Relaxed structures: amorphous In63Al29Zn8 oxide

A learned potential made each cell by melting and quenching, and DFT then relaxed it at 0 K.

A cell of the glass, with its volume free (Al12In26O60Zn3), relaxed in r2SCAN+rVV10:
101
Lattice="10.8517 0 0 0 10.8517 0 0 0 10.8517" pbc="T T T"
O 6.374 6.524 0.114
O 1.334 5.336 0.3
Zn 10.822 9.215 0.284
O 9.364 7.635 0.479
O 8.721 2.334 0.581
O 2.861 10.735 0.846
In 7.276 8.314 0.912
Al 4.94 3.233 0.978
O 0.891 2.189 1.235
Zn 8.173 4.127 1.298
O 5.421 1.513 1.443
In 2.841 6.389 1.375
O 5.177 9.013 1.523
O 1.309 7.85 1.559
In 10.626 6.422 1.751
O 3.841 4.363 1.929
O 10.362 10.108 1.926
In 10.043 1.337 2
O 6.412 3.829 2.072
In 3.983 0.163 2.594
In 2.047 3.179 2.566
O 9.273 5.08 2.602
O 7.447 8.305 2.94
O 8.36 0.825 3.068
O 1.353 5.149 3.085
In 6.605 1.802 3.242
O 3.634 6.746 3.258
In 0.899 9.004 3.26
O 10.051 7.622 3.486
O 3.312 1.925 3.561
In 5.071 4.892 3.563
In 5.319 8.217 3.574
In 8.876 9.714 3.676
O 0.152 2.377 3.761
O 2.781 9.76 3.767
O 5.681 10.814 3.87
In 8.273 6.51 4.062
In 10.464 4.271 4.275
O 6.233 6.378 4.253
Al 2.252 6.006 4.451
O 10.716 10.266 4.542
O 5.667 3.113 4.594
O 1.851 7.634 5.139
O 8.608 4.328 5.179
O 3.514 4.945 5.201
Al 2.913 9.053 5.377
In 0.467 1.082 5.471
O 4.656 8.759 5.54
O 7.939 9.164 5.502
In 3.861 2.366 5.556
O 0.813 5.429 5.579
O 7.492 1.426 5.924
In 6.158 10.384 5.894
O 1.874 2.407 6.108
O 8.831 6.613 6.054
In 6.945 3.381 6.257
O 2.064 10.122 6.567
O 4.497 0.613 6.656
Al 0.765 6.882 6.663
Al 8.847 8.218 6.692
Al 9.267 5.018 6.834
O 10.611 8.379 6.843
O 10.085 0.533 7.111
O 4.949 3.43 7.168
In 3.825 5.387 7.226
O 10.053 3.415 7.254
Al 8.39 0.909 7.351
Zn 1.115 3.44 7.538
O 2.337 6.942 7.623
O 7.733 4.65 7.687
O 7.32 10.401 7.712
Al 3.278 10.753 7.699
O 10.548 5.882 7.857
In 0.384 9.915 8.061
O 8.388 8.081 8.446
O 2.682 4.256 8.53
O 5.277 6.023 8.516
O 2.67 1.224 8.634
O 8.038 1.884 8.778
In 4.348 2.476 8.934
O 3.135 9.42 8.881
Al 7.295 9.342 9.041
Al 2.368 7.835 9.137
In 9.561 3.109 9.378
O 5.723 8.696 9.441
In 6.875 4.999 9.486
In 9.802 6.809 9.484
O 0.687 8.136 9.532
O 5.302 0.695 9.584
O 0.72 2.954 9.568
Al 5.156 7.12 9.841
O 0.121 10.764 9.912
Al 1.967 4.055 10.144
O 5.862 3.373 10.27
O 8.851 4.92 10.316
O 3.488 7.202 10.377
In 1.69 1.145 10.483
In 7.052 1.268 10.585
In 4.405 9.954 10.578
O 7.716 10.041 10.614
O 3.282 2.972 10.813

A cell of the glass, with its volume free (Al12In26O60Zn3), relaxed in r2SCAN+rVV10:
101
Lattice="10.8722 0 0 0 10.8722 0 0 0 10.8722" pbc="T T T"
O 1.571 3.951 0.057
O 0.434 9.143 0.242
In 10.592 0.332 0.334
O 2.318 6.938 0.333
O 3.551 1.714 0.431
O 6.121 3.113 0.458
Al 3.256 3.434 0.487
O 5.416 9.595 0.744
O 5.493 6.703 0.758
O 10.517 6.784 0.997
In 3.73 8.415 0.962
In 6.888 8.264 1.347
O 2.816 10.334 1.274
O 9.14 10.085 1.425
In 1.361 5.463 1.585
Al 10.244 8.586 1.604
In 4.672 0.457 1.766
O 10.26 4.034 1.87
O 0.465 1.377 2.043
O 3.282 4.388 1.988
In 8.925 5.725 2.013
O 6.6 0.885 2.127
In 7.09 2.873 2.218
O 6.919 5.068 2.515
In 4.747 5.673 2.524
O 8.692 7.799 2.476
Al 10.383 2.572 2.884
O 3.586 7.475 2.854
O 0.44 9.093 2.97
In 1.839 0.125 3.056
In 7.907 10.565 3.071
O 3.623 1.304 3.315
O 8.747 1.999 3.319
O 6.312 8.902 3.348
O 0.993 5.819 3.585
In 1.69 7.747 4.003
O 6.255 3.096 4.147
O 9.132 5.623 4.167
O 2.767 9.564 4.412
O 0.01 3.267 4.485
O 4.968 5.924 4.607
In 8.778 7.815 4.645
In 4.775 8.186 4.586
In 6.955 5.079 4.713
Al 10.727 5.05 4.701
O 0.757 0.65 4.832
O 8.765 9.897 4.752
In 4.628 1.969 4.963
Zn 10.648 9.945 5.03
In 7.791 2.039 5.34
O 10.771 8.024 5.43
O 7.128 7.009 5.538
O 6.247 0.719 5.563
Al 0.142 1.986 5.747
O 2.713 7.043 5.777
Al 2.827 10.222 6.058
O 3.194 1.026 6.171
O 7.853 3.962 6.205
O 9.458 1.449 6.374
O 4.378 3.498 6.4
O 0.13 5.416 6.392
O 4.373 9.281 6.393
In 3.91 5.494 6.53
Zn 6.087 10.339 6.964
In 1.037 7.313 7.062
O 1.473 9.766 7.119
O 0.821 2.635 7.223
Al 7.01 7.265 7.271
O 7.52 8.918 7.341
In 2.915 2.513 7.604
O 5.342 6.719 7.682
Al 0.436 4.362 7.77
O 2.307 4.572 7.831
Al 8.051 4.486 7.851
O 8.188 6.229 8.091
O 9.581 3.721 8.335
In 4.215 8.42 8.37
In 9.197 1.649 8.468
O 2.513 7.193 8.633
Al 0.465 10.061 8.551
O 7.237 1.017 8.719
O 6.662 3.935 8.754
O 0.17 8.229 8.81
O 5.56 9.864 8.843
O 3.889 1.247 8.917
O 9.685 10.543 8.901
O 0.201 5.48 9.245
In 7.625 9.823 9.236
In 5.689 2.17 9.471
O 1.231 0.464 9.604
Zn 2.588 5.441 9.589
In 9.49 6.862 9.742
O 2.929 9.351 9.856
O 4.155 4.346 10.111
Al 1.545 8.115 10.067
Al 2.897 0.319 10.252
O 8.032 8.188 10.441
O 9.556 2.004 10.537
In 6.215 5.059 10.46
In 10.26 3.912 10.561
O 8.431 5.234 10.833

A cell of the glass, with its volume free (Al12In26O61Zn4), relaxed in r2SCAN+rVV10:
103
Lattice="10.9551 0 0 0 10.9551 0 0 0 10.9551" pbc="T T T"
O 5.913 0.673 0.072
In 0.403 7.423 0.104
In 2.245 4.085 0.242
In 3.505 8.62 0.367
Al 5.027 2.14 0.496
O 7.582 9.746 0.544
In 5.63 6.202 0.674
O 1.832 0.298 0.808
In 10.838 1.156 0.785
O 6.426 3.157 0.858
O 1.071 5.638 0.983
O 9.296 6.919 0.954
Al 6.213 10.485 1.472
O 1.668 8.279 1.553
O 4.455 10.055 1.65
Al 3.182 0.288 1.923
O 4.097 7.197 1.855
In 8.743 8.775 1.892
O 4.089 1.796 2
O 10.153 10.435 2.041
O 8.851 3.953 2.11
O 2.894 4.17 2.378
O 6.69 6.338 2.46
O 0.144 2.138 2.594
In 2.353 6.182 2.554
Zn 0.936 9.645 2.564
O 6.859 0.695 2.76
In 7.26 2.761 2.851
O 6.654 9.193 2.889
In 8.739 5.893 2.955
Al 10.128 3.439 3.237
Al 3.877 3.057 3.276
O 2.436 10.801 3.437
In 5.293 7.712 3.489
O 5.528 3.38 3.723
O 9.137 7.836 3.668
In 10.224 0.628 3.889
O 10.649 4.933 3.969
Al 7.066 10.461 4.047
O 9.036 2.376 4.237
O 1.543 6.931 4.283
O 4.392 5.988 4.409
Zn 6.042 5.055 4.489
O 0.342 9.484 4.473
O 8.718 10.312 4.615
O 3.077 2.375 4.737
O 7.902 5 4.754
Al 2.332 0.788 4.899
Al 9.787 8.764 5.082
Al 0.406 5.938 5.225
O 4.26 8.604 5.15
In 2.158 8.697 5.178
O 0.675 1.154 5.309
O 6.309 10.264 5.58
O 10.143 7.121 5.942
Zn 8.716 2.962 6.147
O 2.961 10.604 6.126
O 7.025 1.982 6.209
Zn 4.471 6.646 6.184
Al 4.733 10.07 6.348
O 1.475 5.178 6.413
In 2.52 3.426 6.544
O 6.423 6.696 6.538
In 8.383 5.982 6.56
In 7.926 0.11 6.845
O 9.739 9.661 6.756
O 9.646 4.379 7.074
O 1.512 8.083 7.134
In 0.148 0.527 7.196
O 4.466 3.43 7.16
Al 5.709 2.177 7.327
O 5.069 0.555 7.538
O 9.367 1.532 7.483
O 1.409 2.185 7.788
O 4.732 8.968 7.771
O 4.12 6.185 8.008
In 10.231 8.237 8.161
In 1.983 6.304 8.299
O 8.314 7.225 8.369
In 2.654 9.317 8.371
In 6.045 7.323 8.529
In 10.909 3.638 8.678
O 7.555 10.265 8.761
O 1.065 10.598 8.764
O 6.301 2.81 8.887
In 4.746 4.341 9.075
O 1.927 4.431 9.056
O 10.821 6.486 9.188
In 5.542 10.396 9.332
In 2.246 1.176 9.702
O 2.218 7.822 9.836
O 6.636 5.642 9.855
O 3.553 10.411 9.909
O 9.285 4.001 9.96
In 8.761 5.98 10.032
O 9.965 9.099 10.116
Al 8.635 10.267 10.173
O 3.753 2.554 10.302
In 7.806 2.63 10.28
O 5.434 8.188 10.39
O 0.799 2.556 10.5
O 9.081 0.986 10.596
O 4.058 5.166 10.821

A cell of the glass, with its volume free (Al12In26O60Zn3), relaxed in r2SCAN+rVV10:
101
Lattice="10.8271 0 0 0 10.8271 0 0 0 10.8271" pbc="T T T"
O 3.029 0.333 0.035
O 6.998 9.128 0.108
In 10.469 10.537 0.15
In 5.542 7.655 0.163
Al 8.572 8.39 0.18
O 8.546 6.67 0.267
In 4.223 1.962 0.408
O 8.8 3.832 0.619
O 1.149 9.066 0.663
In 7.282 2.258 0.768
O 5.822 5.683 0.815
O 5.815 0.789 1.197
In 3.111 9.583 1.33
O 9.533 8.956 1.54
O 0.976 3.693 1.554
O 3.695 3.68 1.579
In 0.159 7.319 1.689
O 10.824 0.745 1.926
In 7.888 5.414 1.855
In 10.044 2.741 2.021
O 5.058 8.897 1.993
Al 6.094 10.289 2.324
O 6.777 3.663 2.53
O 8.294 1.521 2.568
Al 2.319 3.303 2.621
In 5.051 4.884 2.65
O 9.784 5.842 2.689
O 2.537 1.562 2.901
O 7.427 9.355 3.097
In 9.19 10.476 3.204
O 3.734 6.307 3.33
O 6.815 6.427 3.316
O 3 9.608 3.442
Al 1.004 0.837 3.541
O 1.306 7.335 3.451
Zn 4.438 8.082 3.713
O 5.66 0.427 3.792
O 10.743 2.229 3.945
O 0.28 10.053 3.958
In 6.907 2.183 4.094
O 2.066 4.195 4.112
Al 7.286 7.887 4.132
Al 1.573 8.908 4.21
O 4.771 3.171 4.401
Al 2.294 5.941 4.411
In 3.846 1.127 4.615
In 9.908 6.16 4.693
O 8.198 0.4 5.066
O 5.865 8.369 5.112
O 8.726 7.793 5.178
O 1.844 0.948 5.307
Zn 6.49 10.24 5.541
In 0.835 2.947 5.627
O 0.912 6.145 5.592
In 4.867 4.579 5.909
O 9.536 4.553 5.944
O 3.493 6.189 5.879
O 2.075 8.818 5.862
O 7.049 3.001 6.01
O 5.074 0.548 6.335
O 6.647 5.608 6.414
Al 9.193 0.678 6.486
Al 7.953 4.379 6.697
Al 2.795 7.534 6.818
O 10.196 10.095 6.809
Zn 1.271 10.471 6.778
O 10.294 1.981 6.877
O 1.876 3.865 7.126
In 6.037 7.467 7.195
In 9.258 8.4 7.366
In 0.47 5.407 7.511
O 7.274 9.136 7.478
O 4.187 8.334 7.571
In 6.143 1.976 7.723
O 4.756 3.564 7.732
O 8.062 1.013 7.826
O 2.954 1.429 7.943
In 4.062 10.379 7.947
O 9.485 6.48 7.982
O 1.598 7.086 8.003
Al 3.043 3.255 8.311
O 8.058 3.869 8.421
O 2.021 9.997 8.623
In 9.632 2.291 8.885
O 5.563 0.428 9.068
O 6.149 6.647 9.135
O 10.751 4.17 9.23
O 3.213 4.945 9.273
In 7.453 10.407 9.289
Al 2.066 0.908 9.439
O 0.341 1.079 9.628
O 9.357 9.146 9.6
In 5.245 4.869 9.681
In 9.009 5.292 9.671
In 1.814 8.055 9.741
O 2.538 2.651 9.972
O 5.817 2.954 10.222
O 8.615 1.035 10.471
In 1.626 4.497 10.594
O 3.621 8.157 10.672
O 0.815 6.417 10.791

A cell of the glass, with its volume free (Al12In26O60Zn3), relaxed in r2SCAN+rVV10:
101
Lattice="10.8673 0 0 0 10.8673 0 0 0 10.8673" pbc="T T T"
In 1.663 6.679 0.044
In 8.165 4.954 0.125
O 2.31 8.658 0.197
O 6.923 1.161 0.289
O 6.49 9.366 0.302
O 0.851 0.515 0.353
Al 1.008 2.236 0.453
Zn 2.842 0.402 0.647
O 2.776 5 0.556
In 8.104 10.497 1.004
In 6.266 2.961 1.055
O 6.225 5.055 1.142
O 8.284 3.238 1.332
Al 9.048 7.433 1.268
O 9.703 5.8 1.46
O 2.404 2.107 1.636
O 9.783 9.036 1.622
O -0.001 3.012 1.688
Al 5.532 9.203 1.696
O 4.158 10.362 1.711
O 4.731 7.685 1.955
In 3.55 3.801 2.238
O 1.457 6.874 2.319
In 2.85 8.497 2.274
O 9.311 0.605 2.398
Al 9.34 2.381 2.36
O 7.66 7.458 2.397
In 0.415 4.998 2.493
O 5.186 2.515 2.868
In 5.946 6.206 2.859
O 1.263 9.73 2.948
O 6.528 10.087 2.903
Al 10.396 10.143 3.052
Zn 1.413 2.015 3.423
In 4.771 0.468 3.488
O 1.866 3.898 3.609
O 4.311 5.078 3.735
O 9.163 2.865 4.032
In 7.615 8.617 4.087
O 3.527 9.452 4.107
Zn 0.496 7.52 4.155
O 0.233 0.656 4.301
O 9.932 8.907 4.324
O 7.003 4.906 4.401
O 10.825 5.684 4.384
O 2.884 1.073 4.453
Al 1.942 10.412 4.467
O 5.796 7.622 4.706
In 5.616 3.442 4.823
In 9.078 4.824 4.945
O 5.508 1.302 5.278
In 2.665 4.957 5.262
O 8.479 6.864 5.46
In 9.599 1.507 5.602
O 2.088 7.017 5.647
In 3.958 8.308 5.741
O 7.761 9.781 5.773
O 3.924 3.501 6.047
O 1.657 9.68 6.003
In 6.614 6.334 6.198
In 3.591 1.465 6.519
O 9.893 3.515 6.516
In 9.382 8.582 6.479
In 6.362 0.092 6.708
O 4.584 6.536 6.809
O 7.969 1.601 6.991
O 6.617 4.37 7.041
O 4.342 10.011 7.027
O 10.095 10.65 7.046
O 1.527 4.841 7.137
O 1.587 1.434 7.199
Al 1.318 6.592 7.267
Al 0.99 10.614 7.291
O 10.608 7.246 7.585
O 5.104 1.986 8.017
In 0.649 3.172 8.013
O 8.097 7.619 8.007
In 8.437 3.548 8.089
Al 5.598 3.661 8.329
Al 4.109 6.379 8.475
In 8.856 0.528 8.654
O 2.427 6.931 8.669
O 1.295 9.717 8.725
O 6.841 10.472 8.658
O 4.237 4.678 8.925
Al 9.477 6.88 9.048
O 9.912 2.272 9.08
In 3.276 9.153 9.06
O 9.357 5.11 9.174
O 4.886 7.741 9.261
In 6.87 8.427 9.436
O 6.893 3.606 9.566
O 3.634 0.128 9.798
In 5.476 0.872 9.784
O 1.692 3.101 9.892
O 9.16 9.994 10.073
Al 3.287 3.827 10.181
O 10.721 7.413 10.295
O 8.223 7.122 10.546
In 0.275 9.511 10.573
O 4.447 2.729 10.863

A cell of the glass, with its volume free (Al12In26O61Zn4), relaxed in r2SCAN+rVV10:
103
Lattice="10.8934 0 0 0 10.8934 0 0 0 10.8934" pbc="T T T"
In 5.286 9.93 0.008
O 2.474 7.128 0.236
Zn 0.222 4.625 0.359
O 6.739 4.702 0.38
O 3.37 9.654 0.515
O 0.139 1.032 0.72
O 6.745 8.819 0.905
In 2.096 0.242 1.033
O 7.989 1.936 1.051
O 5.282 2.775 1.169
O 5.182 6.336 1.239
In 0.619 8.007 1.158
In 8.322 5.789 1.283
O 10.425 6.183 1.346
O 9.55 8.823 1.304
Al 5.387 4.556 1.656
O 5.801 0.163 1.808
In 9.855 2.284 1.901
Al 6.499 1.733 1.989
O 0.705 3.618 2
In 3.587 7.022 2.247
O 3.716 4.669 2.427
O 9.059 4.215 2.534
Al 6.294 9.501 2.495
O 1.185 9.518 2.598
O 7.551 7.083 2.81
O 2.218 1.09 2.888
In 2.531 3.064 2.917
O 1.659 6.921 2.899
O 4.709 8.861 2.964
O 6.29 4.64 3.247
In 0.141 5.269 3.293
In 9.055 8.467 3.305
O 6.905 1.983 3.696
In 0.546 0.185 3.793
O 7.427 9.759 3.828
O 9.768 1.525 3.897
Al 6.518 6.254 3.943
In 8.006 3.75 4.248
O 4.826 6.645 4.319
O 10.138 6.915 4.284
Zn 0.985 8.104 4.308
O 3.86 2.737 4.533
O 1.819 4.638 4.575
In 4.117 4.756 4.696
O 10.292 9.513 4.723
In 4.1 9.22 4.83
In 7.826 0.641 4.985
O 9.996 4.475 5.157
O 7.556 5.844 5.361
O 0.97 0.967 5.649
O 2.311 8.557 5.658
Al 9.504 6.152 5.901
In 10.485 2.481 5.999
O 8.326 2.632 6.099
O 3.758 10.856 6.128
In 4.659 1.887 6.179
Al 1.448 4.968 6.277
O 5.468 3.906 6.385
O 8.871 7.857 6.449
Al 9.731 9.388 6.401
O 5.043 8.24 6.509
O 6.259 0.579 6.571
O 8.931 0.019 6.679
O 0.404 6.369 6.68
O 3.193 5.39 6.766
Zn 3.288 7.367 6.93
In 1.788 10.578 7.046
In 6.953 7.421 7.116
O 0.976 3.549 7.163
In 7.355 4.055 7.337
O 0.193 9.184 7.509
O 8.861 5.455 7.608
Al 4.495 4.641 7.803
In 4.973 9.868 7.868
Al 0.519 7.525 8.046
O 3.921 2.869 8.136
O 6.033 5.754 8.063
In 7.542 0.526 8.27
O 0.729 1.093 8.371
O 7.004 9.122 8.411
O 2.208 7.282 8.622
O 3.003 9.887 8.566
O 6.998 2.637 8.884
In 1.846 2.746 8.938
Al 9.225 5.867 9.278
O 5.593 0.418 9.404
O 10.38 7.143 9.368
O 4.075 5.15 9.508
O 4.639 8.224 9.624
O 1.439 4.606 9.823
Al 2.541 5.936 9.833
O 8.772 10.702 9.773
In 10.775 10.877 9.836
Al 2.791 8.696 9.947
In 4.81 2.276 10.035
In 5.737 6.472 10.144
O 7.899 6.786 10.129
O 9.38 4.432 10.299
O 1.071 9.307 10.409
Zn 7.839 3.234 10.535
In 8.349 8.8 10.452
O 2.847 1.818 10.586
